Relaxed structures: CuAl2Se3I

Films of CuAl2Se3I with (010) faces were cut to different thicknesses. Each has the bulk's composition, and bare surfaces. Indices refer to the conventional cell of the ordered crystal (Cm). The in-plane lattice was held at the bulk's, and all atoms relaxed.

CuAl2Se3I (Cm), relaxed in PBEsol:
{"group": "Cm", "cell": {"a": 13.059, "b": 3.876, "c": 6.917, "beta": 99.43}, "sites": [["Al", "2a", 0.0088, 0.5, 0.4968], ["Al", "2a", 0.2618, 0, 0.7376], ["Cu", "2a", 0.0012, 0, 0.0012], ["I", "2a", 0.2027, 0, 0.0681], ["Se", "2a", 0.1991, 0.5, 0.5387], ["Se", "2a", 0.4449, 0.5, 0.3117], ["Se", "2a", 0.4475, 0, 0.8093]]}

CuAl2Se3I (Cm), relaxed in r2SCAN+D3(BJ)-ATM:
{"group": "Cm", "cell": {"a": 13.107, "b": 3.882, "c": 6.963, "beta": 99.38}, "sites": [["Al", "2a", 0.0086, 0.5, 0.4968], ["Al", "2a", 0.2616, 0, 0.7376], ["Cu", "2a", 0.0004, 0, 0], ["I", "2a", 0.2034, 0, 0.0656], ["Se", "2a", 0.198, 0.5, 0.5446], ["Se", "2a", 0.4458, 0, 0.8044], ["Se", "2a", 0.4481, 0.5, 0.3144]]}

CuAl2Se3I (Cm), relaxed in HSE06:
{"group": "Cm", "cell": {"a": 13.218, "b": 3.898, "c": 7.076, "beta": 98.99}, "sites": [["Al", "2a", 0.0091, 0.5, 0.4997], ["Al", "2a", 0.261, 0, 0.7363], ["Cu", "2a", 0.4997, 0.5, 0.0004], ["I", "2a", 0.2035, 0, 0.0595], ["Se", "2a", 0.1974, 0.5, 0.5476], ["Se", "2a", 0.4439, 0, 0.8009], ["Se", "2a", 0.4514, 0.5, 0.319]]}

The (010) surface of CuAl2Se3I (Cm), 3.9 Å film, relaxed in r2SCAN:
14
Lattice="7.0067 0.0119 0 -2.1482 13.0121 0 0 0 14.9388" pbc="T T F"
I 4.532 8.466 5.559
Se 3.635 2.674 6.148
Se 3.495 12.418 6.123
Se 1.346 5.974 6.343
Al 3.634 10.318 7.137
Cu -1.579 12.404 7.33
Al 3.974 0.7 7.436
Al 2.899 7.206 7.503
Cu -0.505 5.898 7.609
Al 4.708 3.812 7.802
Se 0.272 12.48 8.596
Se 4.569 5.912 8.816
Se 2.561 9.18 8.79
I 5.606 1.96 9.38

The (010) surface of CuAl2Se3I (Cm), 3.9 Å film, relaxed in PBEsol:
14
Lattice="6.9171 0.0009 0 -2.1409 12.8825 0 0 0 14.9388" pbc="T T F"
I 4.495 8.341 5.607
Se 3.544 2.672 6.145
Se 3.436 12.308 6.066
Se 1.313 5.865 6.342
Al 3.591 10.23 7.144
Cu -1.585 12.277 7.317
Al 3.917 0.69 7.42
Al 2.846 7.131 7.518
Cu -0.515 5.836 7.622
Al 4.662 3.789 7.795
Se 0.243 12.306 8.597
Se 2.473 9.113 8.793
Se 4.507 5.867 8.873
I 5.566 1.9 9.332

The (010) surface of CuAl2Se3I (Cm), 3.9 Å film, relaxed in r2SCAN+D3(BJ)-ATM:
14
Lattice="6.9632 0.0056 0 -2.1463 12.9298 0 0 0 14.9388" pbc="T T F"
I 4.541 8.388 5.592
Se 3.45 12.335 6.085
Se 3.586 2.673 6.157
Se 1.322 5.925 6.349
Al 3.617 10.255 7.135
Cu -1.59 12.327 7.31
Al 3.944 0.69 7.42
Al 2.871 7.155 7.518
Cu -0.517 5.862 7.629
Al 4.69 3.79 7.804
Se 0.249 12.39 8.59
Se 2.513 9.138 8.782
Se 4.524 5.87 8.853
I 5.614 1.923 9.346

The (010) surface of CuAl2Se3I (Cm), 3.9 Å film, relaxed in HSE06:
14
Lattice="7.078 0.0337 0 -2.1295 13.0458 0 0 0 14.9388" pbc="T T F"
I 4.462 8.666 5.463
Se 3.549 2.572 6.2
Se 1.577 5.852 6.247
Se 3.706 12.523 6.317
Al 3.414 10.36 7.109
Al 3.005 7.21 7.383
Cu -0.319 5.994 7.463
Cu -1.383 12.517 7.476
Al 4.07 0.687 7.556
Al 4.479 3.837 7.83
Se 4.77 6 8.621
Se 2.484 9.095 8.739
Se 0.512 12.375 8.691
I 5.527 2.143 9.476

The (010) surface of CuAl2Se3I (Cm), 5.8 Å film, relaxed in r2SCAN:
21
Lattice="7.0067 0.0119 0 -2.1482 13.0121 0 0 0 16.8776" pbc="T T F"
I 5.454 8.857 5.74
Se 3.585 12.386 6.184
Se 1.484 6.26 6.258
Se 3.441 2.575 6.369
Al 3.627 10.129 6.781
Al 3.723 0.406 6.95
Cu -0.568 6.119 7.172
I -0.086 2.537 8.439
Al 4.416 3.279 8.439
Se 4.564 5.675 8.439
Al 2.161 6.454 8.439
Se 2.296 9.164 8.439
Se 0.155 12.258 8.439
Cu 4.258 13.015 8.439
Cu -0.568 6.119 9.706
Al 3.723 0.406 9.927
Al 3.627 10.129 10.096
Se 3.441 2.575 10.509
Se 1.484 6.26 10.62
Se 3.585 12.386 10.693
I 5.454 8.857 11.137

The (010) surface of CuAl2Se3I (Cm), 5.8 Å film, relaxed in PBEsol:
21
Lattice="6.9171 0.0009 0 -2.1409 12.8825 0 0 0 16.8776" pbc="T T F"
I -1.433 8.709 5.971
Se 1.444 6.187 6.236
Se 3.558 12.269 6.196
Se 3.339 2.561 6.366
Al 3.575 10.019 6.843
Al 3.668 0.395 6.966
Cu -0.602 6.155 7.164
I -0.082 2.487 8.439
Al 4.343 3.221 8.439
Se 4.481 5.62 8.439
Al 2.078 6.392 8.439
Se 2.146 9.06 8.439
Se 0.077 12.09 8.439
Cu 4.297 12.801 8.439
Cu -0.602 6.155 9.714
Al 3.668 0.395 9.912
Al 3.575 10.019 10.035
Se 3.339 2.561 10.511
Se 1.444 6.187 10.642
Se 3.558 12.269 10.681
I -1.433 8.709 10.907

The (010) surface of CuAl2Se3I (Cm), 5.8 Å film, relaxed in r2SCAN+D3(BJ)-ATM:
21
Lattice="6.9632 0.0056 0 -2.1463 12.9298 0 0 0 16.8776" pbc="T T F"
I -1.423 8.854 5.9
Se 3.512 12.327 6.201
Se 1.493 6.194 6.252
Se 3.342 2.558 6.378
Al 3.623 10.087 6.829
Al 3.619 0.385 6.935
Cu -0.556 6.065 7.172
I -0.112 2.516 8.439
Al 4.352 3.243 8.439
Se 4.533 5.631 8.439
Al 2.142 6.41 8.439
Se 2.246 9.109 8.439
Se 0.068 12.131 8.439
Cu 4.384 12.861 8.439
Cu -0.556 6.065 9.706
Al 3.619 0.385 9.942
Al 3.623 10.087 10.049
Se 3.342 2.558 10.499
Se 1.493 6.194 10.626
Se 3.512 12.327 10.677
I -1.423 8.854 10.977

The (010) surface of CuAl2Se3I (Cm), 7.8 Å film, relaxed in r2SCAN:
28
Lattice="7.0067 0.0119 0 -2.1482 13.0121 0 0 0 18.8163" pbc="T T F"
Se 3.466 12.285 6.115
Se 3.384 2.496 6.243
I -1.274 9.039 6.216
Se 1.379 6.074 6.264
Al 3.714 0.363 7.028
Cu -0.663 6.504 7.173
Al 3.879 10.318 7.322
Al 4.464 3.33 8.137
Cu 4.631 12.78 8.227
I -0.1 2.489 8.252
Al 2.249 6.592 8.281
Se 4.595 5.73 8.482
Se 0.106 12.278 8.484
Se 2.309 9.11 8.612
Se 3.383 2.604 10.204
Se 1.18 5.772 10.332
Se 3.521 12.236 10.334
Al 3.323 0.086 10.536
Cu 5.706 6.274 10.59
I -1.174 8.995 10.565
Al 3.39 9.836 10.679
Al 4.953 3.812 11.494
Cu -1.737 13.01 11.643
Al 2.639 6.869 11.788
I -0.2 2.533 12.6
Se 2.31 9.002 12.574
Se 0.305 12.58 12.553
Se 4.54 5.779 12.701

The (010) surface of CuAl2Se3I (Cm), 7.8 Å film, relaxed in PBEsol:
28
Lattice="6.9171 0.0009 0 -2.1409 12.8825 0 0 0 18.8163" pbc="T T F"
Se 3.441 12.119 6.106
Se 3.292 2.459 6.199
Se 1.328 5.901 6.32
I -1.195 8.956 6.398
Al 3.706 0.345 7.034
Cu -0.655 6.518 7.247
Al 3.878 10.275 7.521
Al 4.352 3.275 8.108
I -0.102 2.479 8.232
Cu 4.568 12.707 8.206
Al 2.176 6.509 8.331
Se 0.056 12.098 8.443
Se 4.533 5.666 8.536
Se 2.196 9.015 8.646
Se 3.266 2.574 10.171
Se 3.463 12.108 10.28
Se 1.126 5.657 10.373
Al 3.246 0.067 10.486
Cu 5.639 6.266 10.611
I -1.173 8.92 10.584
Al 3.282 9.716 10.708
Al 4.949 3.834 11.296
Cu 0.415 0.077 11.57
Al 2.635 6.786 11.782
I -0.124 2.515 12.418
Se 0.258 12.343 12.496
Se 2.222 8.9 12.618
Se 4.512 5.678 12.711

The (010) surface of CuAl2Se3I (Cm), 7.8 Å film, relaxed in r2SCAN+D3(BJ)-ATM:
28
Lattice="6.9632 0.0056 0 -2.1463 12.9298 0 0 0 18.8163" pbc="T T F"
Se 3.434 12.203 6.106
Se 3.34 2.484 6.245
I -1.244 8.99 6.249
Se 1.372 6.005 6.267
Al 3.684 0.353 7.026
Cu -0.66 6.471 7.18
Al 3.858 10.259 7.346
Al 4.423 3.305 8.138
Cu 4.598 12.699 8.218
I -0.097 2.481 8.252
Al 2.222 6.543 8.285
Se 4.561 5.695 8.496
Se 0.089 12.178 8.483
Se 2.272 9.051 8.613
Se 3.345 2.586 10.203
Se 1.162 5.713 10.333
Se 3.488 12.16 10.321
Al 3.295 0.079 10.531
Cu 5.671 6.234 10.599
I -1.17 8.946 10.565
Al 3.35 9.77 10.679
Al 4.931 3.794 11.47
Cu 0.413 0.006 11.636
Al 2.611 6.818 11.79
Se 0.299 12.47 12.549
I -0.171 2.525 12.567
Se 2.267 8.949 12.571
Se 4.507 5.738 12.71

The (010) surface of CuAl2Se3I (Cm), 9.7 Å film, relaxed in r2SCAN:
35
Lattice="7.0067 0.0119 0 -2.1482 13.0121 0 0 0 20.7551" pbc="T T F"
I 5.521 8.883 5.818
Se 1.457 6.178 6.228
Se 3.542 12.34 6.187
Se 3.437 2.553 6.419
Al 3.712 10.135 6.917
Al 3.773 0.401 7.089
Cu -0.56 6.24 7.212
Cu 6.793 0.016 8.278
I -0.009 2.614 8.283
Al 4.537 3.349 8.341
Al 2.305 6.567 8.3
Se 0.077 12.264 8.435
Se 4.612 5.74 8.467
Se 2.259 9.138 8.457
Al 3.332 0.116 10.378
Se 3.408 2.541 10.378
Se 1.283 5.911 10.378
Cu -1.046 6.363 10.378
I -1.168 9.118 10.378
Al 3.438 9.962 10.378
Se 3.532 12.363 10.378
Se 4.612 5.74 12.288
Se 2.259 9.138 12.298
Se 0.077 12.264 12.32
Al 4.537 3.349 12.414
Cu 6.793 0.016 12.477
I -0.009 2.614 12.473
Al 2.305 6.567 12.455
Cu -0.56 6.24 13.543
Al 3.773 0.401 13.666
Al 3.712 10.135 13.838
Se 3.437 2.553 14.337
Se 1.457 6.178 14.527
Se 3.542 12.34 14.568
I 5.521 8.883 14.937

The (010) surface of CuAl2Se3I (Cm), 9.7 Å film, relaxed in PBEsol:
35
Lattice="6.9171 0.0009 0 -2.1409 12.8825 0 0 0 20.7551" pbc="T T F"
Se 3.472 12.233 6.125
Se 1.418 5.969 6.236
I -1.18 8.881 6.202
Se 3.276 2.542 6.453
Al 3.719 0.398 7.121
Cu -0.585 6.332 7.189
Al 3.889 10.203 7.23
I -0.044 2.486 8.313
Al 2.247 6.475 8.295
Cu 4.528 12.746 8.25
Al 4.438 3.3 8.355
Se 2.176 9.044 8.393
Se 0.028 12.05 8.438
Se 4.563 5.694 8.476
Al 3.229 0.111 10.378
Se 3.252 2.535 10.378
Se 1.215 5.831 10.378
Cu 5.84 6.381 10.378
I -1.199 9.051 10.378
Al 3.262 9.779 10.378
Se 3.442 12.194 10.378
Se 4.563 5.694 12.279
Se 0.028 12.05 12.317
I -0.044 2.486 12.442
Al 4.438 3.3 12.4
Se 2.176 9.044 12.362
Al 2.247 6.475 12.46
Cu 4.528 12.746 12.505
Al 3.889 10.203 13.526
Al 3.719 0.398 13.634
Cu -0.585 6.332 13.567
Se 3.276 2.542 14.302
Se 1.418 5.969 14.519
I -1.18 8.881 14.554
Se 3.472 12.233 14.63

The (010) surface of CuAl2Se3I (Cm), 9.7 Å film, relaxed in r2SCAN+D3(BJ)-ATM:
35
Lattice="6.9632 0.0056 0 -2.1463 12.9298 0 0 0 20.7551" pbc="T T F"
I -1.379 8.859 5.941
Se 1.458 6.099 6.226
Se 3.498 12.268 6.175
Se 3.383 2.546 6.43
Al 3.717 10.093 6.971
Al 3.728 0.395 7.091
Cu -0.558 6.218 7.205
I -0.015 2.59 8.303
Al 2.281 6.512 8.301
Cu 4.596 12.914 8.276
Al 4.494 3.324 8.351
Se 0.051 12.157 8.437
Se 4.584 5.707 8.475
Se 2.218 9.073 8.453
Al 3.29 0.105 10.378
Se 3.352 2.525 10.378
Se 1.27 5.849 10.378
Cu -1.043 6.343 10.378
I -1.167 9.068 10.378
Al 3.388 9.88 10.378
Se 3.486 12.275 10.378
Se 4.584 5.707 12.28
Se 2.218 9.073 12.302
Se 0.051 12.157 12.318
Al 4.494 3.324 12.404
I -0.015 2.59 12.452
Al 2.281 6.512 12.454
Cu 4.596 12.914 12.479
Cu -0.558 6.218 13.55
Al 3.728 0.395 13.664
Al 3.717 10.093 13.784
Se 3.383 2.546 14.325
Se 1.458 6.099 14.529
Se 3.498 12.268 14.58
I -1.379 8.859 14.814
